Relaxed structures from a DFT study of these cases:
- methoxo(methyl)bis(methylcyclopentadienyl)hafnium adsorbed on a full inhibitor layer of butylphosphonic acid (bound by BuPO3H2 + OH* → PC4H10O3* + H2O; 3.4 per nm²) on amorphous SiO2 with 4.1 OH per nm²
- the reaction [C4H9O3P]H* + Hf(MeCp)2Me(OMe) → [C4H9O3P]Hf(MeCp)2(OMe)* + CH4 (Hf(MeCp)2Me(OMe) = methoxo(methyl)bis(methylcyclopentadienyl)hafnium) at a full inhibitor layer of butylphosphonic acid (bound by BuPO3H2 + OH* → PC4H10O3* + H2O; 3.4 per nm²) on amorphous SiO2 with 4.1 OH per nm²
- the reaction O-H* + Hf(MeCp)2Me(OMe) → O-Hf(MeCp)2Me* + MeOH (Hf(MeCp)2Me(OMe) = methoxo(methyl)bis(methylcyclopentadienyl)hafnium) at a full inhibitor layer of butylphosphonic acid (bound by BuPO3H2 + OH* → PC4H10O3* + H2O; 3.4 per nm²) on amorphous SiO2 with 4.1 OH per nm²
- the reaction O-H* + Hf(MeCp)2Me(OMe) → O-Hf(MeCp)2(OMe)* + CH4 (Hf(MeCp)2Me(OMe) = methoxo(methyl)bis(methylcyclopentadienyl)hafnium) at a full inhibitor layer of butylphosphonic acid (bound by BuPO3H2 + OH* → PC4H10O3* + H2O; 3.4 per nm²) on amorphous SiO2 with 4.1 OH per nm²
- methoxo(methyl)bis(methylcyclopentadienyl)hafnium adsorbed on a full inhibitor layer of butylphosphonic acid (bound by BuPO3H2 + OH* → PC4H10O3* + H2O; 3.4 per nm²), less one molecule per cell, on amorphous SiO2 with 4.1 OH per nm²
- the reaction [C4H9O3P]H* + Hf(MeCp)2Me(OMe) → [C4H9O3P]Hf(MeCp)2(OMe)* + CH4 (Hf(MeCp)2Me(OMe) = methoxo(methyl)bis(methylcyclopentadienyl)hafnium) at a full inhibitor layer of butylphosphonic acid (bound by BuPO3H2 + OH* → PC4H10O3* + H2O; 3.4 per nm²), less one molecule per cell, on amorphous SiO2 with 4.1 OH per nm²
- the reaction O-H* + Hf(MeCp)2Me(OMe) → O-Hf(MeCp)2(OMe)* + CH4 (Hf(MeCp)2Me(OMe) = methoxo(methyl)bis(methylcyclopentadienyl)hafnium) at a full inhibitor layer of butylphosphonic acid (bound by BuPO3H2 + OH* → PC4H10O3* + H2O; 3.4 per nm²), less one molecule per cell, on amorphous SiO2 with 4.1 OH per nm²
- the reaction O-H* + Hf(MeCp)2Me(OMe) → O-Hf(MeCp)2Me* + MeOH (Hf(MeCp)2Me(OMe) = methoxo(methyl)bis(methylcyclopentadienyl)hafnium) at a full inhibitor layer of butylphosphonic acid (bound by BuPO3H2 + OH* → PC4H10O3* + H2O; 3.4 per nm²), less one molecule per cell, on amorphous SiO2 with 4.1 OH per nm²

They can include metastable forms and reference structures, such as a clean host or a free molecule. Learned potentials proposed many of the starting structures, and made any amorphous part.

A slab (C20H57O70P5Si29), relaxed in r2SCAN+rVV10 with the first 34 atoms held:
181
Lattice="12.0481 0 0 -0.1842 12.0409 0 0 0 30" pbc="T T F"
H 6.495 8.504 6
H 1.397 2.37 6.221
H 5.891 4.253 6.189
H 11.44 11.547 6.236
O 0.269 11.591 6.618
O 0.771 2.226 6.933
O 8.161 3.645 7.092
H 10.633 4.226 7.212
Si 6.606 3.958 7.436
Si 6.571 8.685 7.449
Si 0.771 0.764 7.654
O 7.192 10.182 7.744
H 2.94 4.14 7.884
Si 9.444 3.98 8.027
O 5.941 2.668 8.148
O 7.549 7.546 8.092
O 5.076 8.57 8.086
O 2.237 0.405 8.21
O 6.488 5.182 8.481
O 9.145 0.083 8.704
O 11.695 0.874 8.784
O 9.067 5.368 8.81
O 3.884 10.753 8.875
O 9.703 2.679 8.951
Si 7.654 6.183 8.968
Si 7.948 10.878 9.001
Si 3.326 0.06 9.346
Si 10.2 1.178 9.301
Si 4.285 9.267 9.312
O 8.806 9.659 9.647
O 2.968 8.441 9.835
O 6.863 11.426 10.101
O 5.329 9.28 10.562
O 2.308 11.819 10.685
Si 2.996 4.302 9.33
O 2.994 5.896 9.472
O 4.471 1.165 9.662
Si 5.351 2.523 9.66
O 4.365 3.749 9.985
O 1.784 3.606 10.151
O 7.309 6.466 10.515
Si 2.848 7.028 10.584
O 6.514 2.657 10.796
O 10.312 1.089 10.902
Si 9.194 9.484 11.217
O 1.407 6.814 11.302
O 11.713 3.262 11.537
O 10.673 10.032 11.475
O 4.134 7.036 11.583
Si 1.278 3.317 11.667
O 9.015 7.973 11.743
Si 7.097 11.481 11.713
O 9.025 3.167 11.785
Si 10.44 2.35 11.925
Si 4.987 8.39 11.919
Si 7.583 2.452 11.994
Si 7.687 7.064 11.959
Si 1.999 0.307 12.125
O 7.891 0.877 12.063
O 8.179 10.37 12.1
O 1.974 1.94 12.208
O 0.305 11.859 12.307
O 6.421 7.935 12.529
O 1.653 4.582 12.644
Si 1.134 6.122 12.747
Si 11.433 10.632 12.765
O 5.868 11.269 12.752
O 3.995 9.247 12.873
O 8.067 5.883 12.981
O 0.309 9.392 13.24
O 11.643 6.162 13.299
O 2.721 11.61 13.255
O 10.746 1.787 13.387
O 7.027 2.826 13.49
H 5.66 4.323 13.583
O 5.322 5.207 13.812
O 1.877 7.16 13.773
Si 3.345 10.277 13.945
O 10.422 11.235 13.893
Si 1.104 8.5 14.325
Si 5.902 11.344 14.393
Si 10.274 0.691 14.471
Si 8.502 5.585 14.508
O 8.72 1.014 14.727
O 9.207 4.156 14.652
H 4.266 7.363 14.659
Si 7.38 1.902 14.826
Si 11.242 6.529 14.844
O 6.175 0.82 14.888
O 2.263 9.484 14.873
O 7.127 10.431 14.947
O 4.518 10.736 14.943
O 9.625 6.723 14.964
P 5.592 5.557 15.336
O -0.062 7.917 15.305
O 7.173 5.772 15.446
H 9.54 3.99 15.593
C 4.833 7.164 15.571
H 5.627 7.911 15.642
O 11.166 1.01 15.778
O 11.808 5.353 15.805
H 8.766 8.162 15.776
O 7.345 2.785 16.171
O 5.083 4.539 16.27
O 8.001 8.508 16.269
P 7.807 10.073 16.345
H 1.023 11.207 16.262
H 11.488 10.451 16.471
O 9.063 10.826 16.546
H 3.113 6.455 16.664
C 3.894 7.214 16.784
H 3.393 8.188 16.769
C 0.205 11.053 16.971
H 4.99 3.105 17.097
O 10.071 4.059 17.085
P 11.698 0.622 17.217
P 11.33 4.836 17.255
H 5.69 9.661 17.298
H 2.988 0.072 17.362
O 5.315 2.302 17.577
H 10.492 7.017 17.631
C 6.564 10.246 17.599
H 3.402 10.47 17.629
H 6.286 11.304 17.622
O 0.614 1.636 17.706
P 6.886 2.356 17.66
H 9.722 0.003 17.759
H 0.508 3.048 17.781
O 0.485 4.097 17.856
H 1.065 9.35 17.914
H 7.207 4.672 18.038
O 7.46 1.07 18.084
C 4.569 7.027 18.138
C 3.031 11.371 18.129
O 10.46 0.519 18.161
H 5.041 6.042 18.177
C 11.16 6.354 18.194
H 0.097 6.835 18.205
C 0.702 10.337 18.229
H 5.37 7.764 18.254
C 7.338 3.775 18.651
H 3.845 11.783 18.726
H 8.407 3.678 18.854
H -0.149 10.156 18.892
H 7.362 8.762 18.956
C 7.079 9.821 18.975
C 1.814 11.059 18.99
H 2.809 6.378 19.221
H 3.063 8.129 19.248
H 7.986 10.389 19.21
C 3.571 7.16 19.281
H 1.426 11.987 19.416
H 9.63 5.728 19.569
C 10.623 6.184 19.613
H 5.457 3.978 19.688
H 9.944 8.219 19.734
H 5.092 9.605 19.774
H 2.109 10.427 19.834
C 6.517 3.872 19.937
C 6.045 10.057 20.069
H 11.263 5.495 20.173
H 6.91 5.966 20.212
H 5.865 11.133 20.152
H 4.061 7.077 20.253
C 10.544 7.525 20.335
H 11.549 7.961 20.387
H 6.607 2.941 20.508
C 6.956 5.044 20.806
H 8.007 4.91 21.083
H 6.634 8.404 21.338
C 6.494 9.487 21.406
H 8.931 7.039 21.698
C 9.955 7.415 21.734
H 7.445 9.922 21.719
H 5.057 5.34 21.809
C 6.109 5.195 22.062
H 9.935 8.385 22.233
H 5.762 9.68 22.192
H 10.539 6.731 22.354
H 6.177 4.302 22.687
H 6.43 6.047 22.664

A slab (C20H57O70P5Si29), relaxed in r2SCAN+rVV10 with the first 34 atoms held:
181
Lattice="12.0481 0 0 -0.1842 12.0409 0 0 0 30" pbc="T T F"
H 6.495 8.504 6
H 1.397 2.37 6.221
H 5.891 4.253 6.189
H 11.44 11.547 6.236
O 0.269 11.591 6.618
O 0.771 2.226 6.933
O 8.161 3.645 7.092
H 10.633 4.226 7.212
Si 6.606 3.958 7.436
Si 6.571 8.685 7.449
Si 0.771 0.764 7.654
O 7.192 10.182 7.744
H 2.94 4.14 7.884
Si 9.444 3.98 8.027
O 5.941 2.668 8.148
O 7.549 7.546 8.092
O 5.076 8.57 8.086
O 2.237 0.405 8.21
O 6.488 5.182 8.481
O 9.145 0.083 8.704
O 11.695 0.874 8.784
O 9.067 5.368 8.81
O 3.884 10.753 8.875
O 9.703 2.679 8.951
Si 7.654 6.183 8.968
Si 7.948 10.878 9.001
Si 3.326 0.06 9.346
Si 10.2 1.178 9.301
Si 4.285 9.267 9.312
O 8.806 9.659 9.647
O 2.968 8.441 9.835
O 6.863 11.426 10.101
O 5.329 9.28 10.562
O 2.308 11.819 10.685
Si 2.949 4.287 9.345
O 2.924 5.88 9.528
O 4.477 1.161 9.663
Si 5.343 2.531 9.66
O 4.328 3.736 9.983
O 1.727 3.586 10.161
O 7.317 6.468 10.518
Si 2.829 7.041 10.615
O 6.523 2.689 10.777
O 10.269 1.031 10.9
Si 9.256 9.502 11.197
O 1.403 6.874 11.384
O 10.76 9.996 11.414
O 4.135 7.039 11.599
O 11.711 3.118 11.673
Si 1.267 3.283 11.696
O 9.025 7.997 11.734
Si 7.128 11.468 11.709
O 9.043 3.122 11.818
Si 7.669 7.129 11.935
Si 4.965 8.418 11.919
Si 10.408 2.214 12.019
Si 7.563 2.489 12.005
Si 2.045 0.328 12.137
O 7.775 0.894 12.132
O 8.299 10.446 12.084
O 2.058 1.956 12.221
O 0.345 11.895 12.294
O 6.43 8.033 12.488
O 1.621 4.59 12.628
Si 11.496 10.636 12.707
Si 1.114 6.116 12.795
O 3.91 9.295 12.777
O 5.949 11.09 12.766
O 7.942 5.993 13.054
O 0.43 9.402 13.146
O 2.769 11.643 13.277
O 11.632 6.202 13.38
O 10.569 1.592 13.461
O 7.03 2.922 13.486
O 10.482 11.161 13.838
O 1.898 7.115 13.859
Si 3.364 10.286 13.926
Si 1.143 8.529 14.292
Si 5.932 11.295 14.382
H 3.732 6.995 14.513
Si 8.211 6.156 14.635
O 4.638 7.346 14.599
Si 10.161 0.503 14.672
O 6.1 0.806 14.731
Si 7.245 1.942 14.775
Si 11.124 6.728 14.847
O 9.543 7.116 14.801
O 8.653 1.208 14.895
O 2.31 9.474 14.874
O 4.578 10.636 14.93
O 7.18 10.502 15.111
O 6.969 7.004 15.292
O -0.055 8.045 15.282
O 8.527 4.812 15.417
H 1.551 2.401 15.588
O 1.052 3.919 15.605
O 1.641 1.407 15.725
O 11.216 1.071 15.808
H 7.843 4.247 15.817
P 5.5 6.897 15.841
H 9.048 8.506 15.838
H 0.484 10.755 15.868
O 9.435 11.299 15.942
O 11.292 5.644 16.02
O 6.922 2.817 16.131
P 8.224 10.494 16.293
O 5.13 5.565 16.358
H 4.559 4.069 16.456
P 0.477 0.899 16.637
O 8.6 9.002 16.554
H 5.669 9.117 16.564
O 4.475 3.115 16.714
P 0.347 4.695 16.659
H 2.113 6.244 16.773
C 0.69 11.209 16.839
H 3.278 8.462 16.907
H 1.777 11.187 16.968
C 5.402 8.186 17.066
P 5.816 2.569 17.301
C 1.495 5.758 17.533
H 6.825 11.874 17.577
O 5.696 1.167 17.722
O 11.576 3.918 17.708
C 4.017 8.325 17.701
H 10.989 10.317 17.736
H 6.176 7.968 17.808
C 7.499 11.038 17.804
O 0.334 1.62 17.941
H 11.899 2.916 17.851
H 0.406 9.381 17.876
C 0.009 10.403 17.945
H 2.399 3.874 18.12
H 0.952 6.544 18.067
H 4.242 10.425 18.148
H 6.358 4.693 18.199
H 3.761 7.402 18.229
H 6.873 10.236 18.197
H 9.396 0.183 18.382
C 2.349 4.902 18.491
H 3.382 5.265 18.471
C 6.414 3.67 18.582
H 7.471 3.435 18.747
C 3.927 9.509 18.663
C 8.545 11.483 18.835
H 2.875 9.654 18.926
H 9.175 10.638 19.128
C 0.222 10.923 19.363
H 1.27 11.219 19.493
H 11.692 11.837 19.51
H 4.544 3.595 19.667
H 5.792 9.158 19.75
H 7.419 0.863 19.756
C 5.617 3.526 19.879
H 0.751 4.744 19.922
C 1.83 4.916 19.927
C 4.729 9.321 19.945
C 8.071 0.043 20.071
H 1.783 7.085 20.11
H 5.778 2.527 20.294
H 0.481 8.995 20.329
H 10.859 9.546 20.275
C 11.892 9.881 20.406
H 2.268 4.074 20.473
H 5.78 5.578 20.494
H 4.365 8.459 20.508
H 7.232 11.339 20.534
H 9.754 1.288 20.63
H 4.65 10.2 20.587
C 2.162 6.214 20.651
H 3.245 6.335 20.743
C 5.997 4.585 20.907
C 9.101 0.535 21.078
H 7.08 4.555 21.072
H -0.06 10.272 21.421
H 9.552 11.758 21.425
H 1.737 6.243 21.656
H 8.624 0.98 21.952
H 4.184 4.443 22.087
C 5.266 4.4 22.228
H 5.502 3.428 22.669
H 5.54 5.17 22.951

A slab (C34H77HfO71P5Si29), relaxed in r2SCAN+rVV10 with the first 34 atoms held:
217
Lattice="12.0481 0 0 -0.1842 12.0409 0 0 0 32.5" pbc="T T F"
H 6.495 8.504 6
H 1.397 2.37 6.221
H 5.891 4.253 6.189
H 11.44 11.547 6.236
O 0.269 11.591 6.618
O 0.771 2.226 6.933
O 8.161 3.645 7.092
H 10.633 4.226 7.212
Si 6.606 3.958 7.436
Si 6.571 8.685 7.449
Si 0.771 0.764 7.654
O 7.192 10.182 7.744
H 2.94 4.14 7.884
Si 9.444 3.98 8.027
O 5.941 2.668 8.148
O 7.549 7.546 8.092
O 5.076 8.57 8.086
O 2.237 0.405 8.21
O 6.488 5.182 8.481
O 9.145 0.083 8.704
O 11.695 0.874 8.784
O 9.067 5.368 8.81
O 3.884 10.753 8.875
O 9.703 2.679 8.951
Si 7.654 6.183 8.968
Si 7.948 10.878 9.001
Si 3.326 0.06 9.347
Si 10.2 1.178 9.301
Si 4.285 9.267 9.312
O 8.806 9.659 9.647
O 2.968 8.441 9.835
O 6.863 11.426 10.101
O 5.329 9.28 10.562
O 2.308 11.819 10.685
Si 2.939 4.279 9.333
O 2.922 5.872 9.493
O 4.476 1.159 9.659
Si 5.331 2.532 9.652
O 4.312 3.73 9.984
O 1.708 3.579 10.129
O 7.392 6.382 10.578
Si 2.82 7.036 10.571
O 6.51 2.696 10.763
O 10.247 1.025 10.901
Si 9.21 9.471 11.216
O 1.349 6.938 11.252
O 10.71 9.984 11.444
O 11.674 3.133 11.624
O 4.106 7.02 11.573
Si 1.224 3.312 11.663
Si 7.118 11.482 11.696
O 9.028 3.14 11.764
O 8.985 7.977 11.793
Si 4.947 8.395 11.906
Si 10.382 2.232 11.991
Si 7.551 2.517 11.982
Si 7.67 7.039 12.042
Si 1.987 0.349 12.109
O 7.746 0.915 12.147
O 8.274 10.451 12.09
O 2.006 1.982 12.208
O 0.276 11.93 12.245
O 1.525 4.675 12.53
O 6.4 7.971 12.472
Si 1.006 6.202 12.647
O 3.868 9.3 12.721
Si 11.431 10.683 12.71
O 5.893 11.058 12.671
O 11.509 6.415 13.145
O 0.376 9.477 13.188
O 2.689 11.639 13.241
O 7.925 6.017 13.317
O 10.526 1.646 13.453
O 7.056 3.037 13.452
O 1.821 7.14 13.743
Si 3.308 10.289 13.864
O 10.422 11.219 13.853
H 3.557 7.008 14.279
O 4.496 7.269 14.346
Si 1.104 8.543 14.266
Si 5.853 11.349 14.266
O 6.072 0.878 14.433
Si 10.105 0.575 14.661
Si 7.18 2.008 14.704
Si 11.027 6.799 14.669
O 9.495 7.315 14.807
O 2.3 9.451 14.845
O 4.52 10.696 14.847
O 8.619 1.349 14.924
Si 8.11 6.369 14.939
O 0.788 3.567 15.028
O 7.11 10.615 15.034
H 1.495 2.092 15.126
O 6.771 7.309 15.219
O -0.067 7.996 15.255
O 1.598 1.133 15.402
O 11.2 5.454 15.54
P 5.302 6.981 15.665
O 11.177 1.09 15.815
O 4.202 3.138 15.844
H 4.46 4.101 15.822
H 9.058 8.65 15.79
H 2.312 5.656 15.886
H 0.142 10.598 15.972
O 9.32 11.418 15.962
O 6.658 2.672 16.126
P 0.29 4.486 16.076
O 5.073 5.605 16.171
P 8.107 10.586 16.234
O 8.316 5.494 16.258
H 4.957 9.216 16.273
P 0.514 0.828 16.486
O 8.519 9.11 16.477
C 1.608 5.529 16.712
P 5.174 2.325 16.766
C 4.937 8.281 16.834
H 1.641 10.979 16.811
C 0.558 11.132 16.831
O 4.899 0.886 16.862
H 2.796 8.146 16.861
H 1.21 6.513 16.968
H 7.921 3.353 17.094
H 9.185 1.577 17.178
O 11.606 3.832 17.274
H 10.295 7.662 17.422
H 0 2.893 17.532
H 5.767 8.304 17.536
C 3.616 8.148 17.581
H 6.861 12.038 17.596
O 0.604 1.675 17.722
O 8.561 3.425 17.836
C 7.313 11.053 17.751
H 2.252 3.813 17.874
C 2.306 4.906 17.928
H 3.366 5.162 17.876
H 11.326 6.324 17.936
H 6.475 10.373 17.933
C 9.066 2.109 18.115
H 5.856 6.22 18.097
H 3.584 7.191 18.108
H 0.173 9.494 18.123
H 3.613 10.242 18.102
C -0.03 10.572 18.128
H 10.929 10.66 18.111
C 10.455 6.921 18.211
H 5.651 4.079 18.285
C 5.203 3.092 18.374
Hf 8.765 5.511 18.443
H 7.562 8.319 18.39
H 10.029 2.201 18.605
H 4.148 3.255 18.6
C 3.403 9.278 18.585
H 9.107 11.77 18.71
H 8.365 1.593 18.766
C 6.552 6.391 18.901
H 2.347 9.293 18.859
H 8.826 10.071 18.933
C 8.321 11.038 18.909
H 6.049 1.229 19.03
C 7.431 7.495 19.071
H 10.727 7.473 19.111
H 10.741 4.036 19.211
C 1.717 5.38 19.247
H 0.676 5.065 19.304
H 1.707 6.479 19.262
H 1.598 11.403 19.268
C 0.535 11.187 19.411
C 5.838 2.211 19.459
H 0.251 0.115 19.596
H 3.087 1.615 19.57
H 5.306 9.128 19.648
H 6.792 2.639 19.772
C 4.234 9.126 19.852
H 4.012 0.178 19.963
C 10.137 4.398 20.046
C 6.786 5.499 19.971
H 7.151 0.089 20.18
H 6.282 4.569 20.16
H 9.644 8.868 20.244
C 3.71 1.157 20.343
C 8.176 7.293 20.258
C 7.687 11.315 20.27
H 3.518 5.167 20.439
H 4.007 8.179 20.351
H 8.815 2.616 20.547
H 2.442 3.761 20.484
C 2.47 4.853 20.457
H 0.868 9.322 20.483
H 4.029 9.933 20.559
C 0.355 10.279 20.619
H 7.107 10.439 20.579
C 4.938 1.995 20.674
H 11.484 6.069 20.735
C 7.787 6.05 20.789
H 11.349 10.055 20.791
C 9.428 3.436 20.888
C 9.12 8.217 20.94
C 10.816 5.263 21
H 9.443 0.548 21.062
H 4.639 2.962 21.092
H 3.079 1.005 21.221
C 8.718 11.678 21.331
H 2.025 5.212 21.387
H 5.521 1.494 21.454
H 9.861 7.652 21.506
H 0.745 10.742 21.527
H 9.458 10.89 21.462
H 8.573 8.849 21.644
H 8.203 5.596 21.673
C 9.61 3.75 22.212
C 10.485 4.886 22.276
H 8.242 11.849 22.298
H 8.375 2.223 23.071
H 10.814 5.368 23.189
C 8.982 3.073 23.386
H 8.334 3.753 23.949
H 9.736 2.705 24.088

A slab (C33H73HfO70P5Si29), relaxed in r2SCAN+rVV10 with the first 34 atoms held:
211
Lattice="12.0481 0 0 -0.1842 12.0409 0 0 0 32.5" pbc="T T F"
H 6.495 8.504 6
H 1.397 2.37 6.221
H 5.891 4.253 6.189
H 11.44 11.547 6.236
O 0.269 11.591 6.618
O 0.771 2.226 6.933
O 8.161 3.645 7.092
H 10.633 4.226 7.212
Si 6.606 3.958 7.436
Si 6.571 8.685 7.449
Si 0.771 0.764 7.654
O 7.192 10.182 7.744
H 2.94 4.14 7.884
Si 9.444 3.98 8.027
O 5.941 2.668 8.148
O 7.549 7.546 8.092
O 5.076 8.57 8.086
O 2.237 0.405 8.21
O 6.488 5.182 8.481
O 9.145 0.083 8.704
O 11.695 0.874 8.784
O 9.067 5.368 8.81
O 3.884 10.753 8.875
O 9.703 2.679 8.951
Si 7.654 6.183 8.968
Si 7.948 10.878 9.001
Si 3.326 0.06 9.347
Si 10.2 1.178 9.301
Si 4.285 9.267 9.312
O 8.806 9.659 9.647
O 2.968 8.441 9.835
O 6.863 11.426 10.101
O 5.329 9.28 10.562
O 2.308 11.819 10.685
Si 2.963 4.314 9.321
O 3.043 5.908 9.433
Si 5.325 2.526 9.644
O 4.479 1.15 9.655
O 4.302 3.713 9.989
O 1.699 3.704 10.133
O 7.417 6.399 10.58
Si 2.847 7.022 10.552
O 6.507 2.689 10.738
O 10.241 1.053 10.907
O 1.363 6.816 11.178
Si 9.205 9.5 11.223
O 10.68 10.085 11.445
O 11.685 3.154 11.588
O 4.106 7.023 11.587
O 9.005 3.197 11.697
Si 1.235 3.351 11.651
Si 7.119 11.516 11.696
O 9 8.009 11.817
Si 10.362 2.304 11.949
Si 4.965 8.386 11.908
Si 7.545 2.549 11.958
Si 2.001 0.39 12.096
O 7.763 0.948 12.144
O 2.06 2.024 12.135
Si 7.7 7.041 12.051
O 8.248 10.46 12.098
O 0.453 0.004 12.24
O 6.407 7.944 12.49
O 1.504 4.65 12.621
Si 1.014 6.201 12.633
Si 11.39 10.819 12.701
O 5.892 11.116 12.676
O 3.927 9.3 12.755
O 11.505 6.373 13.129
O 0.341 9.627 13.184
O 2.718 11.669 13.217
O 7.996 6.003 13.299
O 7.015 3.113 13.394
O 10.446 1.815 13.453
O 1.778 7.26 13.628
O 10.375 11.398 13.823
Si 3.341 10.315 13.852
Si 1.085 8.632 14.193
Si 5.856 11.432 14.265
O 6.028 0.96 14.41
H 3.768 6.608 14.628
O 4.515 7.237 14.592
Si 10.04 0.749 14.659
Si 7.066 2.158 14.709
Si 11.214 6.714 14.709
O 2.288 9.514 14.804
O 1.461 1.357 14.922
Si 8.174 6.214 14.943
O 4.533 10.756 14.853
O 8.529 1.518 14.952
O 9.649 6.98 15.001
O 7.15 10.755 15.047
H 2.354 1.721 15.118
O 6.942 7.275 15.247
O -0.089 8.095 15.188
O 3.818 2.778 15.518
H 3.413 3.7 15.542
O 2.425 5.04 15.534
O 11.952 5.495 15.506
H 9.153 8.802 15.736
H 0.24 10.765 15.745
O 11.194 1.308 15.763
P 5.485 7.053 15.831
O 6.334 2.888 15.998
O 9.352 11.618 15.953
H 5.558 9.357 16.14
P 0.602 1.02 16.198
O 8.2 5.195 16.186
P 8.171 10.734 16.225
P 1.233 5.291 16.396
O 8.642 9.258 16.43
O 5.254 5.762 16.501
P 4.913 2.41 16.612
H 1.732 11.206 16.566
C 0.645 11.336 16.584
H 3.242 8.871 16.715
H 8.936 2.454 16.765
C 5.335 8.54 16.819
O 4.93 0.969 16.93
H 1.978 7.481 16.959
H 0.993 3.104 17.287
O 1.045 1.834 17.373
O 0.862 4.185 17.38
H 10.829 5.496 17.358
C 1.369 6.732 17.461
H 6.139 8.491 17.547
C 3.998 8.788 17.493
H 7.067 0.062 17.626
H 0.371 7.153 17.581
C 8.97 2.7 17.808
H 3.632 3.977 17.832
H 10.179 7.076 17.829
H 11.045 10.685 17.813
H 4.397 10.893 17.788
C 7.432 11.166 17.773
C 0.079 10.797 17.903
H 0.479 9.781 18.016
H 6.683 10.414 18.021
C 4.526 3.398 18.077
H 11.052 3.406 18.078
C 10.326 6.037 18.149
H 3.748 7.928 18.115
H 5.313 4.132 18.245
Hf 8.378 5.03 18.295
H 7.837 8.172 18.302
C 3.961 10.058 18.344
H 5.653 6.518 18.356
H 6.909 2.222 18.517
C 10.085 3.196 18.497
H 2.914 10.338 18.506
H 9.308 0.112 18.677
C 7.89 2.615 18.731
H 3.001 6.123 18.753
C 1.937 6.375 18.837
H 9.138 10.403 18.877
C 8.489 11.285 18.881
H 3.657 1.667 19.03
H 10.977 6.025 19.023
C 6.495 6.528 19.024
C 7.618 7.382 19.003
H 1.422 12.019 19.076
H 11.985 0.444 19.205
H 1.442 5.477 19.207
C 0.41 11.612 19.156
C 4.276 2.522 19.313
H 2.151 8.424 19.471
H 5.224 2.095 19.649
H 1.616 3.285 19.572
H 5.623 9.442 19.618
H 10.208 8.236 19.706
C 4.63 9.89 19.703
C 9.703 3.412 19.844
C 1.736 7.489 19.853
C 8.366 2.992 20.013
H 0.661 7.665 19.969
C 6.683 5.589 20.057
C 8.479 7.01 20.068
H 7.266 0.156 20.217
H 4.739 10.848 20.215
H 5.974 4.827 20.334
H 4.049 9.227 20.348
C 7.851 11.419 20.258
H 3.789 4.356 20.374
C 0.289 10.787 20.429
C 2.093 3.037 20.521
C 3.597 3.281 20.467
C 9.675 7.765 20.533
H 1.104 10.064 20.508
H 11.402 10.224 20.45
H 7.33 10.489 20.506
H 10.341 3.799 20.627
H 1.884 1.983 20.721
C 7.904 5.898 20.705
H 9.604 0.615 21.103
H 3.437 6.993 21.103
H 10.377 7.126 21.071
C 2.359 7.154 21.201
H 9.361 8.56 21.217
C 7.657 2.849 21.321
H 1.619 3.631 21.307
H 0.316 11.419 21.319
C 8.875 11.737 21.338
H 4.042 2.975 21.419
H 6.69 3.348 21.355
H 9.608 10.936 21.429
H 7.471 1.795 21.529
H 8.324 5.392 21.56
H 1.928 6.238 21.613
H 2.206 7.954 21.928
H 8.268 3.232 22.139
H 8.401 11.862 22.314
